Relaxed structures: ZrSe3 on SnS2

In the stack, the two sheets are strained by up to about 3% to share a cell.

The stack (S22Se36Sn11Zr12), relaxed in r2SCAN+rVV10:
81
Lattice="9.486 0 0 0.5004 13.2075 0 0 0 26.6243" pbc="T T F"
S 2.035 0.398 6.981
S 8.112 1.602 6.979
S 4.713 2.806 6.98
S 1.307 4.007 6.986
S 7.385 5.209 6.988
S 3.984 6.409 6.993
S 0.576 7.606 6.995
S 6.66 8.803 6.995
S 3.255 10 6.997
S 9.338 11.2 6.989
S 5.934 12.403 6.983
Sn 9.484 -0.001 8.456
Sn 6.083 1.203 8.456
Sn 2.679 2.402 8.456
Sn 8.759 3.601 8.461
Sn 5.358 4.802 8.465
Sn 1.954 6.004 8.469
Sn 8.035 7.202 8.476
Sn 4.631 8.405 8.477
Sn 1.223 9.606 8.476
Sn 7.305 10.806 8.47
Sn 3.904 12.007 8.464
S 4.051 0.811 9.931
S 0.645 1.994 9.931
S 6.735 3.198 9.942
S 3.335 4.4 9.942
S 9.417 5.589 9.949
S 1.862 11.615 9.942
S 7.946 12.809 9.936
S 6.01 6.799 9.956
S 2.602 8.005 9.957
S 8.675 9.202 9.958
S 5.269 10.417 9.956
Se 8.52 0.077 13.421
Se 4.05 0.366 13.442
Se 5.423 2.273 13.401
Se 0.976 2.579 13.433
Se 2.343 4.49 13.434
Se 7.387 4.787 13.387
Se 8.757 6.695 13.428
Se 4.302 6.979 13.393
Se 5.689 8.875 13.412
Se 1.223 9.189 13.391
Se 2.621 11.077 13.438
Se 7.634 11.388 13.392
Zr 6.282 0.222 15.039
Zr 3.202 2.427 15.047
Zr 9.603 4.629 15.046
Zr 6.525 6.823 15.036
Zr 3.45 9.02 15.038
Zr 9.858 11.225 15.04
Se 1.535 0.219 15.99
Se 7.938 2.422 15.988
Se 4.863 4.624 15.988
Se 1.785 6.824 15.989
Se 8.189 9.026 15.988
Se 5.114 11.226 15.989
Se 4.737 1.317 17.021
Se 1.656 3.519 17.023
Se 8.061 5.722 17.02
Se 4.985 7.921 17.018
Se 1.907 10.12 17.018
Se 8.314 12.323 17.018
Zr 9.477 1.316 17.967
Zr 6.398 3.517 17.967
Zr 3.318 5.717 17.969
Zr 9.727 7.921 17.967
Zr 6.649 10.121 17.967
Zr 3.569 12.321 17.969
Se 2.215 1.158 19.606
Se 7.243 1.462 19.586
Se 8.625 3.362 19.602
Se 4.164 3.659 19.586
Se 5.544 5.56 19.605
Se 1.082 5.863 19.587
Se 2.465 7.762 19.606
Se 7.494 8.066 19.586
Se 8.875 9.966 19.602
Se 4.415 10.263 19.586
Se 5.795 12.164 19.605
Se 1.333 12.467 19.586
